Relaxed structures from a DFT study of the reaction OMe* + H* → MeOH (ligand's removal by adsorbed hydrogen; following MeOH → OMe* + H*) on bare Ir(111)

They can include metastable forms and reference structures, such as a clean host or a free molecule. Learned potentials proposed many of the starting structures, and made any amorphous part.

A slab (CH4Ir64O), relaxed in r2SCAN+rVV10 with the first 32 atoms held:
70
Lattice="10.8437 0 0 -5.4218 9.3909 0 0 0 22.5" pbc="T T F"
Ir 0 1.565 6
Ir 2.711 1.565 6
Ir 5.422 1.565 6
Ir 8.133 1.565 6
Ir -1.355 3.913 6
Ir 1.355 3.913 6
Ir 4.066 3.913 6
Ir 6.777 3.913 6
Ir -2.711 6.261 6
Ir 0 6.261 6
Ir 2.711 6.261 6
Ir 5.422 6.261 6
Ir -4.066 8.608 6
Ir -1.355 8.608 6
Ir 1.355 8.608 6
Ir 4.066 8.608 6
Ir 1.355 0.783 8.213
Ir 4.066 0.783 8.213
Ir 6.777 0.783 8.213
Ir 9.488 0.783 8.213
Ir 0 3.13 8.213
Ir 2.711 3.13 8.213
Ir 5.422 3.13 8.213
Ir 8.133 3.13 8.213
Ir -1.356 5.478 8.213
Ir 1.355 5.478 8.213
Ir 4.066 5.478 8.213
Ir 6.777 5.478 8.213
Ir -2.711 7.826 8.213
Ir 0 7.826 8.213
Ir 2.711 7.826 8.213
Ir 5.422 7.826 8.213
Ir 0.001 0.005 10.385
Ir 2.708 0.004 10.388
Ir 5.418 0.001 10.388
Ir 8.131 0 10.388
Ir -1.357 2.357 10.39
Ir 1.35 2.371 10.421
Ir 4.062 2.35 10.389
Ir 6.775 2.35 10.388
Ir -2.711 4.7 10.391
Ir 0.002 4.694 10.416
Ir 2.688 4.688 10.423
Ir 5.416 4.697 10.387
Ir -4.063 7.042 10.388
Ir -1.358 7.04 10.391
Ir 1.347 7.039 10.39
Ir 4.063 7.04 10.385
Ir -0.016 1.544 12.56
Ir 2.724 1.543 12.564
Ir 5.428 1.562 12.565
Ir 8.129 1.56 12.564
Ir -1.376 3.871 12.585
Ir 4.093 3.913 12.563
Ir 6.764 3.906 12.568
Ir -2.738 6.277 12.594
Ir 0.026 6.298 12.585
Ir 2.722 6.284 12.562
Ir 5.424 6.263 12.565
Ir -4.068 8.606 12.565
Ir -1.355 8.623 12.568
Ir 1.357 8.613 12.565
Ir 4.069 8.606 12.566
Ir 1.39 3.894 12.674
H -1.35 5.475 13.591
O 1.305 3.929 14.626
H 2.41 2.243 15.126
H 3.299 3.784 15.188
C 2.313 3.318 15.373
H 2.058 3.42 16.433

A slab (CH4Ir64O), relaxed in r2SCAN+rVV10 with the first 32 atoms held:
70
Lattice="10.8437 0 0 -5.4218 9.3909 0 0 0 22.5" pbc="T T F"
Ir 0 1.565 6
Ir 2.711 1.565 6
Ir 5.422 1.565 6
Ir 8.133 1.565 6
Ir -1.355 3.913 6
Ir 1.355 3.913 6
Ir 4.066 3.913 6
Ir 6.777 3.913 6
Ir -2.711 6.261 6
Ir 0 6.261 6
Ir 2.711 6.261 6
Ir 5.422 6.261 6
Ir -4.066 8.608 6
Ir -1.355 8.608 6
Ir 1.355 8.608 6
Ir 4.066 8.608 6
Ir 1.355 0.783 8.213
Ir 4.066 0.783 8.213
Ir 6.777 0.783 8.213
Ir 9.488 0.783 8.213
Ir 0 3.13 8.213
Ir 2.711 3.13 8.213
Ir 5.422 3.13 8.213
Ir 8.133 3.13 8.213
Ir -1.356 5.478 8.213
Ir 1.355 5.478 8.213
Ir 4.066 5.478 8.213
Ir 6.777 5.478 8.213
Ir -2.711 7.826 8.213
Ir 0 7.826 8.213
Ir 2.711 7.826 8.213
Ir 5.422 7.826 8.213
Ir -0.001 0.007 10.388
Ir 2.706 0.001 10.385
Ir 5.417 0 10.388
Ir 8.13 0.001 10.388
Ir -1.357 2.357 10.394
Ir 1.355 2.37 10.42
Ir 4.061 2.351 10.387
Ir 6.774 2.351 10.387
Ir -2.708 4.698 10.389
Ir 0.016 4.687 10.43
Ir 2.701 4.693 10.409
Ir 5.419 4.698 10.387
Ir -4.062 7.041 10.387
Ir -1.357 7.038 10.389
Ir 1.348 7.039 10.391
Ir 4.063 7.043 10.388
Ir -0.012 1.54 12.566
Ir 2.728 1.548 12.559
Ir 5.425 1.563 12.565
Ir 8.126 1.56 12.564
Ir -1.385 3.877 12.586
Ir 4.083 3.907 12.559
Ir 6.759 3.906 12.568
Ir -2.745 6.28 12.591
Ir 0.022 6.3 12.586
Ir 2.72 6.28 12.56
Ir 5.419 6.26 12.565
Ir -4.068 8.607 12.565
Ir -1.358 8.625 12.568
Ir 1.356 8.613 12.565
Ir 4.067 8.605 12.565
Ir 1.35 3.893 12.674
H -1.353 5.485 13.591
O 1.447 3.929 14.626
H 0.444 2.18 15.136
H -0.512 3.672 15.264
C 0.5 3.253 15.398
H 0.796 3.347 16.448

A slab (CH4Ir64O), relaxed in r2SCAN+rVV10 with the first 32 atoms held:
70
Lattice="10.8437 0 0 -5.4218 9.3909 0 0 0 22.5" pbc="T T F"
Ir 0 1.565 6
Ir 2.711 1.565 6
Ir 5.422 1.565 6
Ir 8.133 1.565 6
Ir -1.356 3.913 6
Ir 1.356 3.913 6
Ir 4.066 3.913 6
Ir 6.777 3.913 6
Ir -2.711 6.261 6
Ir 0 6.261 6
Ir 2.711 6.261 6
Ir 5.422 6.261 6
Ir -4.066 8.608 6
Ir -1.356 8.608 6
Ir 1.356 8.608 6
Ir 4.066 8.608 6
Ir 1.356 0.783 8.214
Ir 4.066 0.783 8.214
Ir 6.777 0.783 8.214
Ir 9.488 0.783 8.214
Ir 0 3.13 8.214
Ir 2.711 3.13 8.214
Ir 5.422 3.13 8.214
Ir 8.133 3.13 8.214
Ir -1.356 5.478 8.214
Ir 1.356 5.478 8.214
Ir 4.066 5.478 8.214
Ir 6.777 5.478 8.214
Ir -2.711 7.826 8.214
Ir 0 7.826 8.214
Ir 2.711 7.826 8.214
Ir 5.422 7.826 8.214
Ir -0.002 0.003 10.382
Ir 2.711 0.005 10.384
Ir 5.421 0.003 10.388
Ir 8.13 0.001 10.387
Ir -1.331 2.335 10.433
Ir 4.032 2.336 10.442
Ir 6.773 2.35 10.386
Ir 1.354 2.351 10.387
Ir 0.002 4.696 10.387
Ir 2.709 4.696 10.394
Ir 5.417 4.695 10.387
Ir 8.13 4.698 10.386
Ir -1.355 7.044 10.388
Ir 1.354 7.043 10.389
Ir 4.062 7.044 10.389
Ir -4.069 7.077 10.432
Ir 2.757 1.548 12.624
Ir -0.051 1.579 12.596
Ir 5.453 1.555 12.571
Ir 8.122 1.568 12.568
Ir -1.363 3.921 12.568
Ir 4.106 3.942 12.596
Ir 6.783 3.912 12.563
Ir 1.33 3.963 12.591
Ir -2.703 6.25 12.567
Ir -0.001 6.259 12.568
Ir 2.713 6.278 12.572
Ir 5.422 6.255 12.567
Ir -4.069 8.556 12.595
Ir -1.32 8.588 12.564
Ir 1.356 8.609 12.57
Ir 4.035 8.592 12.563
H 2.726 3.186 13.595
O 1.331 0.735 14.062
C 1.343 0.707 15.493
H 0.438 0.202 15.834
H 2.231 0.165 15.821
H 1.366 1.736 15.856

A slab (CH4Ir64O), relaxed in r2SCAN+rVV10 with the first 32 atoms held:
70
Lattice="10.8437 0 0 -5.4218 9.3909 0 0 0 22.5" pbc="T T F"
Ir 0 1.565 6
Ir 2.711 1.565 6
Ir 5.422 1.565 6
Ir 8.133 1.565 6
Ir -1.355 3.913 6
Ir 1.355 3.913 6
Ir 4.066 3.913 6
Ir 6.777 3.913 6
Ir -2.711 6.261 6
Ir 0 6.261 6
Ir 2.711 6.261 6
Ir 5.422 6.261 6
Ir -4.066 8.608 6
Ir -1.355 8.608 6
Ir 1.355 8.608 6
Ir 4.066 8.608 6
Ir 1.355 0.783 8.213
Ir 4.066 0.783 8.213
Ir 6.777 0.783 8.213
Ir 9.488 0.783 8.213
Ir 0 3.13 8.213
Ir 2.711 3.13 8.213
Ir 5.422 3.13 8.213
Ir 8.133 3.13 8.213
Ir -1.356 5.478 8.213
Ir 1.355 5.478 8.213
Ir 4.066 5.478 8.213
Ir 6.777 5.478 8.213
Ir -2.711 7.826 8.213
Ir 0 7.826 8.213
Ir 2.711 7.826 8.213
Ir 5.422 7.826 8.213
Ir 2.707 0.001 10.387
Ir 5.419 0.002 10.388
Ir 8.131 0.001 10.388
Ir 10.842 0.001 10.388
Ir -1.354 2.352 10.389
Ir 1.354 2.359 10.411
Ir 4.061 2.357 10.391
Ir 6.774 2.352 10.388
Ir -2.713 4.699 10.385
Ir 0.018 4.684 10.421
Ir 2.696 4.688 10.427
Ir 5.414 4.7 10.389
Ir -1.356 7.041 10.388
Ir 1.358 7.038 10.391
Ir 4.063 7.041 10.391
Ir 6.768 7.04 10.387
Ir -0.018 1.549 12.564
Ir 2.733 1.545 12.563
Ir 5.43 1.561 12.566
Ir 8.128 1.564 12.566
Ir -1.379 3.91 12.559
Ir 4.09 3.872 12.587
Ir 6.794 3.907 12.569
Ir -2.709 6.262 12.564
Ir -0.009 6.281 12.56
Ir 2.689 6.3 12.586
Ir 5.454 6.279 12.593
Ir -4.064 8.609 12.563
Ir -1.357 8.606 12.564
Ir 1.354 8.612 12.566
Ir 4.069 8.625 12.567
Ir 1.342 3.902 12.666
H 4.066 5.474 13.592
O 1.319 3.958 14.622
H 0.4 2.149 15.067
H 2.176 2.149 15.168
C 1.278 2.769 15.345
H 1.213 3.019 16.409
